Relaxed point defects in Sr2Ti6O11N2 (C2/m)

Each is one defect in a periodic cell, named by the atoms that it adds and removes. Nearby atoms may have rearranged, and its site needn't be the most stable one. Unless it was free, the lattice is the bulk crystal's, which may come from another functional.

O in place of one Ti atom (N10O56Sr10Ti29, charge -4), loosely relaxed in r2SCAN:
105
Lattice="6.0362 1.9275 9.1119 1.3809 7.7102 -9.0399 -7.417 9.6377 -0.0719" pbc="T T T"
O -1.149 11.618 -8.226
O -4.369 15.418 -8.131
Sr 0.357 9.657 -7.232
Ti -2.468 11.565 -6.939
N -2.929 13.485 -6.871
O 1.905 7.735 -6.492
O -1.044 7.674 -5.584
O -1.042 11.6 -5.592
O -3.691 11.552 -5.187
Ti -4.201 13.462 -5.227
O -3.734 15.41 -5.203
Ti 3.195 7.723 -5.085
O -2.344 17.334 -4.175
Ti -1.894 15.52 -3.988
Ti -1.858 7.715 -3.861
O -2.31 9.642 -3.917
Ti -1.845 11.558 -3.9
O -2.344 13.497 -3.93
O 2.053 7.666 -3.763
O -4.998 13.472 -3.543
O 2.459 11.577 -3.443
O -0.491 3.863 -2.665
O -0.503 11.547 -2.673
O -0.589 15.494 -2.706
O -0.535 7.731 -2.595
N -3.172 7.718 -2.254
Sr 1.369 9.534 -2.275
Sr 1.271 5.841 -2.226
Ti -3.586 9.655 -2.182
N 4.347 9.656 -2.17
N -3.169 11.566 -2.237
Ti -3.453 13.58 -2.239
N -3.346 15.449 -2.227
Ti 3.941 11.511 -2.098
Sr -6.328 11.581 -2.014
Sr 1.011 13.47 -1.886
O 4.416 7.007 -1.664
O -1.823 13.519 -1.084
O -1.796 5.794 -0.991
O -1.841 9.654 -0.953
Ti -1.663 3.862 -0.901
Ti -1.697 7.717 -0.881
O 2.078 7.717 -0.873
O -4.907 9.61 -0.912
Ti -1.703 11.576 -0.899
Ti -1.694 15.554 -0.886
O 2.537 3.868 -0.826
Ti 5.807 9.501 -0.828
O 2.528 11.521 -0.829
O -0.975 17.407 -0.566
O 0.026 0.507 -0.052
O 0 3.751 0.038
O -0.008 11.736 0.034
O -0.008 15.06 0.026
O -0.253 7.736 0.354
O -2.757 7.667 0.698
Ti 1.741 3.892 0.816
Ti 1.6 7.723 0.784
Ti -5.768 9.699 0.836
Ti 1.699 11.532 0.838
O -2.539 11.616 0.792
O 4.859 5.821 0.868
O 4.887 9.567 0.874
Ti 1.644 15.404 0.864
O 1.892 1.974 1.036
O 1.901 13.467 1.011
O 1.746 5.795 1.081
O 1.753 9.656 1.075
Sr -1.075 13.484 1.889
Sr -1.067 5.808 1.986
Sr -1.116 9.627 1.981
Ti -3.932 7.718 2.071
Sr 6.365 7.712 2.083
N -4.229 9.643 2.075
Ti 3.555 5.825 2.208
N 3.108 7.728 2.25
Ti 3.59 9.612 2.196
Ti -3.829 11.583 2.151
N 3.181 11.554 2.249
N 3.175 3.895 2.254
O 0.478 3.865 2.717
O 0.495 11.566 2.695
O 0.47 15.382 2.686
O 0.408 7.74 2.87
O -2.456 7.653 3.371
O -2.437 11.595 3.425
O 4.986 5.852 3.511
O 2.306 1.946 3.924
Ti 1.841 3.874 3.882
O 2.351 5.801 3.946
Ti 1.841 7.725 3.897
Ti 1.86 11.561 3.87
O 2.35 9.648 3.954
O 3.741 3.867 5.196
Ti 4.178 5.774 5.235
O 3.716 7.726 5.218
Ti -3.304 11.497 5.219
O 1.055 11.577 5.588
O 1.046 7.71 5.651
O -1.865 11.486 6.35
N 2.899 5.803 6.858
Ti 2.47 7.7 6.919
Sr -0.251 9.632 7.013
O 4.156 3.89 8.143
O 1.151 7.72 8.243

O in place of one Ti atom (N10O56Sr10Ti29, charge +1, atomic moments summing to 0.7 μB), loosely relaxed in r2SCAN:
105
Lattice="6.0362 1.9275 9.1119 1.3809 7.7102 -9.0399 -7.417 9.6377 -0.0719" pbc="T T T"
O -1.082 11.568 -8.203
O -4.173 15.42 -8.172
Sr 0.401 9.622 -7.195
Ti -2.424 11.546 -6.947
N -2.812 13.504 -6.909
O 1.968 7.689 -6.5
O -1.01 7.71 -5.568
O -1.001 11.639 -5.559
O -3.673 11.594 -5.197
Ti -4.136 13.51 -5.229
O -3.577 15.423 -5.246
Ti 3.195 7.694 -5.058
Ti -1.785 15.466 -4.105
O -2.359 17.27 -4.029
Ti -1.91 7.746 -3.939
O -2.345 9.677 -3.926
Ti -1.846 11.577 -3.932
O -2.382 13.576 -3.876
O 2.051 7.58 -3.747
O -4.991 13.637 -3.582
O 2.444 11.563 -3.465
O -0.556 3.817 -2.67
O -0.554 11.576 -2.664
O -0.632 7.752 -2.636
O -0.646 15.434 -2.641
Sr 1.217 9.587 -2.432
Sr 0.98 5.752 -2.303
N -3.271 11.59 -2.252
N -3.239 7.726 -2.241
Ti -3.643 9.654 -2.195
Ti -3.575 13.365 -2.22
N 4.309 9.57 -2.132
Ti 3.913 11.464 -2.089
Sr -6.46 11.523 -1.985
Sr 1.134 13.425 -2.007
N -3.319 15.995 -1.949
O 3.473 7.263 -1.467
O -1.993 13.585 -1.136
O -1.861 5.788 -1.032
Ti -1.801 7.759 -0.985
O -4.952 9.617 -0.953
O -1.911 9.704 -1.008
Ti -1.683 3.819 -0.898
O 2.526 4.062 -0.877
O 1.248 7.738 -0.765
Ti 5.785 9.492 -0.823
O 2.508 11.472 -0.848
Ti -1.656 11.614 -0.848
Ti -1.391 15.447 -0.752
O -1.124 17.302 -0.68
O 0.024 0.398 -0.02
O 0.026 3.793 -0.019
O -0.006 7.749 -0.01
O 0.005 11.757 -0.009
O 0.073 14.876 0.056
Ti 1.73 3.894 0.833
O -2.394 7.713 0.827
Ti -5.749 9.707 0.817
Ti 1.729 11.552 0.84
O -2.478 11.655 0.819
O -2.467 15.46 0.824
O 4.917 9.548 0.885
Ti 1.781 15.397 0.916
O 1.943 1.988 0.951
O 2.008 13.457 0.997
O 1.882 5.823 1.05
O 1.88 9.634 1.057
Ti 1.681 7.722 1.165
Sr -1.093 5.752 2.026
Ti -3.861 7.777 1.981
N -4.159 9.648 2.055
Sr -1.119 9.691 2.066
Ti -3.805 11.581 2.146
Sr -1.042 13.487 2.089
Ti 3.623 5.764 2.189
Sr 6.335 7.745 2.205
Ti 3.621 9.656 2.177
N 3.199 3.878 2.256
N 3.214 7.717 2.286
N 3.221 11.559 2.253
O 0.542 3.87 2.639
O 0.551 11.565 2.637
O 0.58 15.454 2.616
O 0.551 7.722 2.7
O -2.274 7.709 3.403
O 5.023 5.791 3.547
O -2.433 11.542 3.457
O 2.314 1.904 3.915
Ti 1.858 3.839 3.884
O 2.365 5.781 3.948
Ti 1.873 11.584 3.874
Ti 1.92 7.695 4.021
O 2.361 9.649 3.955
O 3.701 3.813 5.207
Ti 4.138 5.703 5.21
O 3.653 7.712 5.195
Ti -3.312 11.441 5.222
O 1.024 11.581 5.546
O 0.995 7.689 5.599
O -1.898 11.474 6.37
N 2.839 5.762 6.884
Sr -0.245 9.63 6.912
Ti 2.488 7.652 6.973
O 4.174 3.839 8.103
O 1.111 7.718 8.194

O in place of one Ti atom (N10O56Sr10Ti29, charge -1, atomic moments summing to 0.8 μB), loosely relaxed in r2SCAN:
105
Lattice="6.0362 1.9275 9.1119 1.3809 7.7102 -9.0399 -7.417 9.6377 -0.0719" pbc="T T T"
O -1.112 11.553 -8.212
O -4.461 15.399 -8.129
Sr 0.316 9.647 -7.007
Ti -2.468 11.548 -6.95
N -2.922 13.478 -6.861
O 1.953 7.763 -6.483
O -1.034 7.643 -5.563
O -1.026 11.577 -5.579
O -3.674 11.546 -5.179
Ti -4.196 13.461 -5.203
O -3.764 15.427 -5.168
Ti 3.216 7.728 -5.063
O -2.306 17.377 -4.12
O -2.302 9.625 -3.902
Ti -1.877 11.585 -3.912
O -2.358 13.499 -3.909
Ti -1.868 7.699 -3.849
Ti -1.947 15.507 -3.791
O 2.083 7.858 -3.743
O 2.433 11.42 -3.486
O -4.988 13.488 -3.511
O -0.549 3.835 -2.663
O -0.534 11.602 -2.67
O -0.509 15.478 -2.663
O -0.556 7.658 -2.591
Sr 1.368 5.933 -2.28
N -3.189 7.698 -2.245
N 4.085 9.324 -2.155
Ti -3.593 9.64 -2.182
Sr 1.021 9.63 -2.24
N -3.183 11.559 -2.219
Ti -3.489 13.551 -2.16
N -3.1 15.452 -2.223
Ti 3.863 11.686 -2.125
Sr -6.281 11.633 -2.034
Sr 0.986 13.52 -1.865
O 3.933 8.345 -1.493
O -1.852 5.722 -1.001
O -1.803 9.619 -0.99
O -1.868 13.498 -0.997
Ti -1.633 3.831 -0.864
O 2.004 7.799 -0.868
O -4.932 9.569 -0.925
O 2.541 11.359 -0.851
Ti -1.675 11.56 -0.919
Ti -1.662 15.543 -0.903
O 2.518 3.948 -0.835
Ti -1.723 7.675 -0.83
Ti 6.004 9.597 -0.668
O -1.088 17.373 -0.672
O 0.058 0.547 0.004
O -0.005 3.592 0.003
O 0.038 11.698 -0.021
O -0.007 14.993 0.045
O -0.251 7.66 0.351
O -2.761 7.64 0.722
O -2.458 11.547 0.814
Ti 1.71 11.514 0.846
Ti 1.718 3.894 0.854
O 4.865 5.909 0.857
Ti 1.579 7.728 0.851
Ti -5.668 9.587 0.881
O 4.939 9.58 0.907
O -5.412 11.587 0.876
Ti 1.636 15.406 0.877
O 1.967 13.441 0.954
O 1.769 5.782 1.061
O 1.757 9.635 1.13
Sr -1.059 13.482 1.861
Sr -1.083 9.607 1.992
Ti -3.863 11.57 1.992
Sr -1.08 5.803 2.095
N -4.19 9.617 2.073
N 3.212 3.872 2.208
Ti 3.561 5.819 2.16
Ti -3.84 7.667 2.207
Sr 6.382 7.687 2.154
Ti 3.595 9.602 2.221
N 3.115 7.706 2.255
N 3.21 11.537 2.258
O 0.543 3.819 2.661
O 0.536 11.577 2.66
O 0.486 15.356 2.697
O 0.446 7.71 2.835
O -2.448 7.652 3.417
O -2.264 11.584 3.406
O 4.989 5.781 3.517
O 2.466 1.934 3.882
Ti 1.882 3.855 3.886
Ti 1.848 7.705 3.916
Ti 1.872 11.551 3.869
O 2.35 5.756 3.951
O 2.362 9.627 3.956
Ti -3.177 11.507 4.922
O 3.668 3.793 5.239
Ti 4.183 5.783 5.191
O 3.695 7.674 5.227
O 1.037 7.706 5.639
O 1.045 11.566 5.579
O -2.058 11.528 6.405
N 2.776 5.765 6.883
Ti 2.438 7.729 6.944
Sr -0.255 9.646 6.915
O 4.058 3.788 8.024
O 1.115 7.76 8.235

O in place of one Ti atom (N10O56Sr10Ti29, charge -3, atomic moments summing to 0.8 μB), loosely relaxed in r2SCAN:
105
Lattice="6.0362 1.9275 9.1119 1.3809 7.7102 -9.0399 -7.417 9.6377 -0.0719" pbc="T T T"
O -1.123 11.589 -8.211
O -4.47 15.388 -8.144
Sr 0.35 9.624 -7.19
Ti -2.46 11.554 -6.93
N -2.931 13.477 -6.852
O 1.916 7.753 -6.474
O -1.041 7.641 -5.567
O -1.026 11.584 -5.581
O -3.678 11.543 -5.178
Ti -4.203 13.458 -5.211
O -3.773 15.413 -5.176
Ti 3.197 7.72 -5.071
O -2.318 17.363 -4.131
O -2.307 9.624 -3.91
Ti -1.859 11.574 -3.897
O -2.337 13.488 -3.917
Ti -1.85 7.71 -3.839
Ti -1.954 15.494 -3.796
O 2.063 7.781 -3.748
O 2.429 11.594 -3.472
O -4.977 13.469 -3.509
O -0.512 3.864 -2.669
O -0.509 11.558 -2.663
O -0.501 15.461 -2.68
O -0.542 7.701 -2.574
Sr 1.355 5.894 -2.292
N -3.184 7.699 -2.256
Sr 1.228 9.592 -2.262
Ti -3.591 9.642 -2.184
N 4.135 9.571 -2.185
N -3.157 11.546 -2.241
Ti -3.491 13.533 -2.164
N -3.08 15.419 -2.233
Ti 3.928 11.613 -2.097
Sr -6.379 11.576 -1.944
Sr 1.041 13.486 -1.901
O 4.221 8.46 -1.531
O -1.814 5.761 -0.993
O -1.828 9.625 -0.974
O -1.876 13.47 -0.989
Ti -1.642 3.864 -0.872
O 1.99 7.715 -0.852
O -4.915 9.584 -0.913
Ti -1.669 11.559 -0.91
Ti -1.639 15.546 -0.898
O 2.529 3.939 -0.827
Ti -1.729 7.702 -0.825
Ti 5.77 9.52 -0.818
O 2.566 11.447 -0.827
O -1.008 17.296 -0.633
O -0.002 0.393 -0.027
O 0.006 3.667 0.018
O 0.029 11.689 -0.001
O 0.007 14.934 0.04
O -0.292 7.712 0.407
O -2.812 7.645 0.694
Ti 1.566 7.723 0.821
Ti -5.772 9.6 0.837
O -2.496 11.531 0.812
Ti 1.725 3.901 0.863
O 4.864 5.889 0.861
O 4.888 9.587 0.889
Ti 1.712 11.522 0.859
Ti 1.635 15.387 0.878
O 1.932 1.948 0.963
O 1.961 13.442 0.986
O 1.742 5.783 1.089
O 1.753 9.641 1.099
Sr -1.098 13.476 1.857
Sr -1.104 9.608 2.026
Ti -3.89 11.54 2.019
Sr -1.082 5.807 2.079
Sr 6.391 7.712 2.075
N -4.246 9.619 2.084
N 3.203 3.873 2.211
Ti 3.564 5.82 2.181
Ti -3.868 7.69 2.188
Ti 3.592 9.596 2.228
N 3.113 7.71 2.256
N 3.196 11.539 2.266
O 0.526 3.833 2.677
O 0.52 11.573 2.676
O 0.472 15.35 2.693
O 0.423 7.714 2.887
O -2.459 7.667 3.383
O -2.351 11.584 3.403
O 4.996 5.79 3.516
O 2.393 1.943 3.895
Ti 1.866 3.862 3.9
O 2.367 5.775 3.945
Ti 1.854 7.706 3.915
Ti 1.87 11.553 3.876
O 2.351 9.629 3.961
Ti -3.215 11.486 4.989
O 3.695 3.818 5.228
Ti 4.191 5.786 5.208
O 3.716 7.69 5.232
O 1.047 11.563 5.586
O 1.053 7.688 5.655
O -1.972 11.484 6.35
N 2.85 5.775 6.887
Ti 2.456 7.715 6.941
Sr -0.262 9.647 6.988
O 4.161 3.857 8.08
O 1.139 7.735 8.249

N in place of one Sr atom (N11O55Sr9Ti30, charge +1), loosely relaxed in r2SCAN:
105
Lattice="6.0362 1.9275 9.1119 1.3809 7.7102 -9.0399 -7.417 9.6377 -0.0719" pbc="T T T"
O -1.196 11.52 -8.248
O -4.389 15.386 -8.098
Sr 0.322 9.643 -7.079
Ti -2.503 11.566 -6.929
N -2.915 13.471 -6.881
O 1.889 7.738 -6.356
O -1.076 7.74 -5.642
O -1.066 11.508 -5.61
Ti 3.271 7.678 -5.188
O -3.71 11.555 -5.181
Ti -4.228 13.479 -5.239
O -3.71 15.41 -5.198
O -2.351 9.627 -3.952
O -2.27 17.32 -3.968
Ti -1.827 7.634 -3.879
Ti -1.832 11.613 -3.887
O -2.341 13.465 -3.909
Ti -1.866 15.401 -3.903
O 2.465 7.752 -3.477
O 2.458 11.481 -3.532
O -4.996 13.47 -3.523
O -0.51 3.826 -2.694
O -0.462 7.693 -2.727
O -0.491 11.571 -2.672
O -0.519 15.409 -2.684
N -3.129 7.692 -2.286
N -3.171 15.415 -2.281
Sr 1.119 9.614 -2.215
N 4.258 9.611 -2.22
N -3.147 11.536 -2.225
Ti 3.89 11.612 -2.213
Ti -3.583 13.466 -2.193
Ti 3.801 7.659 -2.093
Ti -3.565 9.613 -2.136
Sr 1.027 5.771 -1.956
Sr -6.359 11.55 -2.025
Sr 1.057 13.521 -2.021
O -1.842 5.734 -1.081
O -1.776 9.612 -1.04
O -1.898 13.493 -1.004
O -1.813 17.351 -1.009
Ti -1.702 3.845 -0.883
O -4.911 9.527 -0.887
O 2.505 11.526 -0.942
Ti -1.673 15.421 -0.914
O 2.505 3.854 -0.846
Ti -1.675 7.706 -0.828
O 2.505 7.729 -0.828
Ti 5.741 9.63 -0.777
Ti -1.687 11.53 -0.846
O -0.047 0.197 0.043
O -0.019 3.793 -0.014
O -0.015 7.396 -0.045
O 0.007 11.802 0.036
O -0.008 15.212 -0.039
O -2.633 7.576 0.723
Ti 1.716 11.545 0.675
Ti -5.772 9.519 0.791
O -2.536 11.588 0.805
Ti 1.679 15.399 0.84
O 1.886 1.907 0.916
Ti 1.69 3.914 0.858
O 4.887 5.86 0.853
Ti 1.585 7.767 0.906
O 1.76 9.644 0.942
O 4.816 9.67 0.857
O 1.869 5.768 0.974
O 1.841 13.465 1.002
Sr -1.099 13.587 1.72
Ti -3.989 11.51 1.895
Sr -1.08 5.835 1.991
Ti 3.571 5.797 2.146
N -4.281 9.587 2.123
N 3.221 3.835 2.189
Ti -3.777 7.691 2.154
N 3.133 7.726 2.223
Sr 6.311 7.711 2.165
Ti 3.532 9.636 2.194
N 2.976 11.549 2.257
O 0.562 3.818 2.625
O 0.549 7.614 2.636
O 0.477 15.394 2.658
O 0.139 11.62 3.109
O -2.451 7.524 3.438
O 5 5.801 3.472
O -1.933 11.617 3.513
N -0.835 11.033 3.715
O 2.542 1.901 3.845
Ti 1.921 3.841 3.833
O 2.363 5.752 3.887
Ti 1.844 7.676 3.873
O 2.309 9.621 3.932
Ti 2.095 11.546 4.043
O 3.74 3.83 5.149
Ti 4.218 5.77 5.177
O 3.726 7.689 5.157
Ti 4.055 1.874 5.365
O 1.046 7.676 5.584
O 1.073 11.576 5.638
O -1.905 11.555 6.392
Sr -0.267 9.63 6.712
N 2.85 5.767 6.802
Ti 2.476 7.714 6.914
O 4.15 3.848 8.041
O 1.153 7.736 8.207

N in place of one Sr atom (N11O55Sr9Ti30, charge -1), loosely relaxed in r2SCAN:
105
Lattice="6.0362 1.9275 9.1119 1.3809 7.7102 -9.0399 -7.417 9.6377 -0.0719" pbc="T T T"
O -1.183 11.506 -8.247
O -4.285 15.392 -8.088
Sr 0.343 9.64 -7.08
Ti -2.502 11.552 -6.912
N -2.893 13.466 -6.878
O 1.835 7.664 -6.378
O -1.025 7.753 -5.644
O -1.045 11.475 -5.614
Ti 3.195 7.672 -5.182
O -3.656 11.566 -5.18
Ti -4.201 13.454 -5.243
O -3.717 15.391 -5.195
O -2.344 17.328 -3.964
Ti -1.816 7.645 -3.902
O -2.37 9.617 -3.941
Ti -1.829 11.592 -3.894
O -2.316 13.469 -3.915
Ti -1.873 15.42 -3.922
O 2.408 7.694 -3.458
O 2.411 11.57 -3.511
O -4.983 13.444 -3.517
O -0.51 3.825 -2.721
O -0.47 7.697 -2.71
O -0.472 11.548 -2.678
O -0.518 15.443 -2.7
N -3.144 7.703 -2.291
Ti 3.88 11.571 -2.254
N -3.179 15.401 -2.275
Sr 1.144 9.609 -2.224
N 4.225 9.625 -2.22
N -3.115 11.543 -2.243
Ti -3.572 13.461 -2.211
Ti 3.813 7.683 -2.122
Ti -3.527 9.628 -2.133
Sr 1.057 13.523 -2.058
Sr -6.38 11.557 -2.046
Sr 1.028 5.76 -1.9
O -1.859 5.752 -1.075
O -1.804 13.491 -1.056
O -1.769 9.618 -1.044
O -1.854 17.339 -1.013
Ti -1.724 3.844 -0.89
O 2.473 11.542 -0.946
O -4.876 13.432 -0.899
Ti -1.685 15.405 -0.926
Ti -1.675 7.71 -0.841
O 2.503 7.73 -0.84
O -4.837 9.59 -0.842
Ti 5.701 9.63 -0.847
Ti -1.673 11.537 -0.842
O -0.014 3.898 -0.058
O -0.017 7.407 -0.034
O -0.019 15.345 -0.008
O -0.031 11.758 0.153
O -2.638 7.61 0.721
Ti 1.727 11.548 0.686
O -2.676 11.63 0.695
Ti -5.764 9.599 0.791
O 4.862 9.688 0.846
O -2.557 15.408 0.765
Ti 1.683 3.835 0.856
O 1.882 5.763 0.947
Ti 1.619 7.753 0.896
O 1.784 9.635 0.944
Ti 1.683 15.412 0.856
O 1.724 1.902 0.995
O 1.859 13.472 0.978
Sr -1.084 5.86 1.949
Sr -1.189 13.504 1.869
Sr 6.335 7.671 2.019
Ti 3.526 5.774 2.121
Ti -3.813 7.715 2.133
Ti -3.839 11.507 2.108
N 3.136 3.835 2.213
N 3.172 7.716 2.193
N -4.318 9.61 2.173
Ti 3.576 9.63 2.184
N 3.007 11.532 2.237
O 0.487 3.884 2.624
O 0.567 7.612 2.631
O 0.49 15.366 2.658
O 0.138 11.827 3.219
O -2.464 7.54 3.431
O -2.525 11.696 3.407
O 4.994 5.764 3.459
Ti 1.851 3.833 3.816
O 2.263 1.903 3.89
O 2.357 5.772 3.883
Ti 1.866 7.67 3.859
O 2.445 9.572 3.929
N 0.16 10.863 4.036
Ti 2.032 11.487 3.991
Ti -3.261 11.52 5.11
O 3.666 3.844 5.155
Ti 4.208 5.769 5.159
O 3.744 7.683 5.165
O 1.053 7.705 5.566
O 1.024 11.711 5.701
O -1.921 11.556 6.329
N 2.852 5.769 6.823
Sr -0.289 9.659 6.833
Ti 2.471 7.707 6.911
O 4.214 3.846 8.037
O 1.137 7.723 8.191
O -1.399 11.557 8.986

N in place of one Sr atom (N11O55Sr9Ti30, charge -3), loosely relaxed in r2SCAN:
105
Lattice="6.0362 1.9275 9.1119 1.3809 7.7102 -9.0399 -7.417 9.6377 -0.0719" pbc="T T T"
O -1.112 11.652 -8.244
O -4.246 15.431 -8.025
Sr 0.371 9.646 -7.135
Ti -2.437 11.581 -6.92
N -2.873 13.499 -6.856
O 1.813 7.707 -6.308
O -1.018 7.7 -5.624
O -1.016 11.588 -5.619
O -3.658 11.561 -5.208
Ti -4.162 13.497 -5.227
Ti 3.15 7.704 -5.067
O -3.739 15.398 -5.131
O -2.319 9.637 -3.957
Ti -1.811 7.729 -3.884
Ti -1.824 11.552 -3.882
O -2.332 13.48 -3.922
Ti -1.871 15.433 -3.873
O -2.342 17.346 -3.896
O -4.976 13.438 -3.496
O 2.395 7.703 -3.361
O 2.43 11.622 -3.417
O -0.436 7.765 -2.757
O -0.465 3.823 -2.722
O -0.447 11.508 -2.745
O -0.484 15.441 -2.711
N -3.112 7.71 -2.255
Ti -3.582 9.632 -2.183
N 4.254 9.643 -2.173
N -3.125 11.551 -2.241
Ti -3.556 13.462 -2.217
N -3.15 15.409 -2.238
Ti 3.856 11.58 -2.096
Ti 3.877 7.705 -2.048
Sr -6.362 11.563 -1.982
Sr 1.048 5.818 -1.903
Sr 1.097 9.631 -1.906
Sr 1.034 13.449 -1.899
O -1.659 5.762 -1.177
O -1.681 13.509 -1.168
O -4.982 9.61 -1.029
O -1.852 9.634 -0.961
O -1.786 17.348 -1.005
Ti -1.655 3.894 -0.886
O -4.82 13.464 -0.853
Ti -1.654 15.371 -0.889
Ti -1.67 7.713 -0.793
Ti 5.778 9.645 -0.811
Ti -1.674 11.551 -0.791
O 2.595 11.58 -0.783
O 2.627 7.69 -0.738
O 0.095 7.631 -0.145
O 0.081 11.677 -0.124
O 0.022 0.056 -0.022
O 0.052 3.738 -0.043
O 0.045 15.472 -0.036
O -2.48 7.317 0.76
O -2.494 11.946 0.762
O -2.506 15.354 0.794
Ti 1.732 3.858 0.906
Ti -5.664 9.629 0.86
O 4.915 9.626 0.87
Ti 1.671 11.544 0.938
Ti 1.739 15.422 0.877
O 1.84 5.767 0.989
Ti 1.652 7.739 0.954
O 1.864 9.639 0.958
O 1.869 13.51 0.969
O 1.822 1.913 1.085
N -3.664 9.628 1.274
Sr 6.402 7.688 1.999
Ti -3.754 7.737 2.13
Ti -3.757 11.534 2.127
Sr -1.058 13.44 2.134
Sr -1.072 5.82 2.171
Ti 3.594 5.762 2.188
N 3.206 7.704 2.23
Ti 3.625 9.639 2.196
N 3.228 11.57 2.206
N 3.163 3.852 2.269
N -4.35 9.636 2.433
O 0.596 7.618 2.648
O 0.606 11.661 2.623
O 0.517 3.869 2.683
O 0.518 15.394 2.677
O 5.023 5.767 3.494
O -2.45 7.603 3.459
O -2.455 11.667 3.461
Ti 1.862 3.837 3.912
O 2.38 5.787 3.922
Ti 1.911 7.713 3.884
O 2.367 9.638 3.883
Ti 1.902 11.566 3.882
O 2.286 1.944 3.991
O 3.698 3.862 5.193
Ti 4.203 5.769 5.213
O 3.729 7.711 5.157
Ti -3.266 11.556 5.164
O 1.06 11.553 5.539
O 1.081 7.728 5.595
O -1.887 11.569 6.348
N 2.909 5.795 6.862
Ti 2.504 7.725 6.884
Sr -0.303 9.639 6.974
O 4.231 3.859 8.1
O 1.218 7.753 8.231

N in place of one Sr atom (N11O55Sr9Ti30, charge -2, atomic moments summing to 0.7 μB), loosely relaxed in r2SCAN:
105
Lattice="6.0362 1.9275 9.1119 1.3809 7.7102 -9.0399 -7.417 9.6377 -0.0719" pbc="T T T"
O -1.115 11.644 -8.24
O -4.176 15.46 -8.021
Sr 0.338 9.641 -7.091
Ti -2.44 11.575 -6.918
N -2.885 13.487 -6.847
O 1.898 7.707 -6.322
O -1.014 7.71 -5.621
O -1.025 11.568 -5.617
O -3.675 11.561 -5.208
Ti -4.174 13.5 -5.22
O -3.731 15.401 -5.13
Ti 3.172 7.701 -5.027
Ti -1.813 7.723 -3.882
O -2.333 9.635 -3.94
Ti -1.829 11.553 -3.88
O -2.337 13.476 -3.918
Ti -1.87 15.419 -3.883
O -2.358 17.347 -3.914
O -4.982 13.44 -3.491
O 2.384 7.704 -3.377
O 2.423 11.614 -3.418
O -0.468 3.823 -2.72
O -0.447 7.764 -2.746
O -0.454 11.51 -2.747
O -0.493 15.449 -2.703
N -3.12 7.709 -2.251
Ti -3.555 9.632 -2.203
N 4.25 9.641 -2.158
N -3.129 11.549 -2.233
Ti -3.549 13.466 -2.211
N -3.155 15.409 -2.236
Sr -6.34 11.577 -2.07
Ti 3.845 11.592 -2.1
Ti 3.876 7.691 -2.035
Sr 1.045 5.816 -1.908
Sr 1.088 9.639 -1.896
Sr 1.04 13.452 -1.921
O -1.67 5.755 -1.172
O -1.683 13.515 -1.16
O -4.974 9.615 -1.008
O -1.857 9.632 -0.95
O -1.82 17.351 -1.002
Ti -1.657 3.884 -0.879
O -4.826 13.456 -0.858
Ti -1.654 15.378 -0.882
Ti -1.669 7.707 -0.792
O 2.608 7.685 -0.754
Ti 5.72 9.654 -0.835
Ti -1.67 11.556 -0.789
O 2.601 11.59 -0.778
O 0.087 7.623 -0.136
O 0.086 11.658 -0.139
O 0.021 0.029 0.019
O 0.049 3.718 -0.031
O 0.04 15.53 -0.022
O -2.473 7.295 0.767
Ti -5.741 9.631 0.755
O -2.472 11.968 0.774
O -2.505 15.352 0.802
Ti 1.723 3.854 0.89
Ti 1.645 7.742 0.947
O 1.874 9.638 0.95
O 4.92 9.634 0.878
Ti 1.661 11.544 0.927
Ti 1.728 15.424 0.864
O 1.831 5.756 0.991
O 1.84 13.521 0.977
O 1.878 1.883 1.083
N -3.554 9.632 1.325
Sr 6.374 7.701 2.017
Sr -1.044 5.807 2.148
Ti -3.757 7.683 2.123
Ti -3.757 11.591 2.12
Sr -1.032 13.466 2.121
Ti 3.593 5.771 2.189
N 3.2 7.705 2.231
Ti 3.616 9.64 2.193
N 3.21 11.57 2.216
N 3.155 3.86 2.273
N -4.223 9.638 2.429
O 0.592 7.636 2.642
O 0.594 11.642 2.619
O 0.516 3.842 2.679
O 0.514 15.429 2.676
O 5.018 5.774 3.497
O -2.446 7.582 3.466
O -2.445 11.687 3.474
Ti 1.856 3.839 3.912
O 2.368 5.783 3.921
Ti 1.903 7.713 3.884
O 2.365 9.638 3.889
Ti 1.888 11.563 3.875
O 2.306 1.941 3.99
O 3.695 3.863 5.2
Ti 4.2 5.775 5.212
O 3.727 7.712 5.162
Ti -3.265 11.568 5.15
O 1.075 7.716 5.593
O 1.054 11.564 5.552
O -1.905 11.56 6.376
N 2.907 5.793 6.862
Ti 2.506 7.72 6.89
Sr -0.279 9.625 6.906
O 4.228 3.856 8.102
O 1.206 7.75 8.225
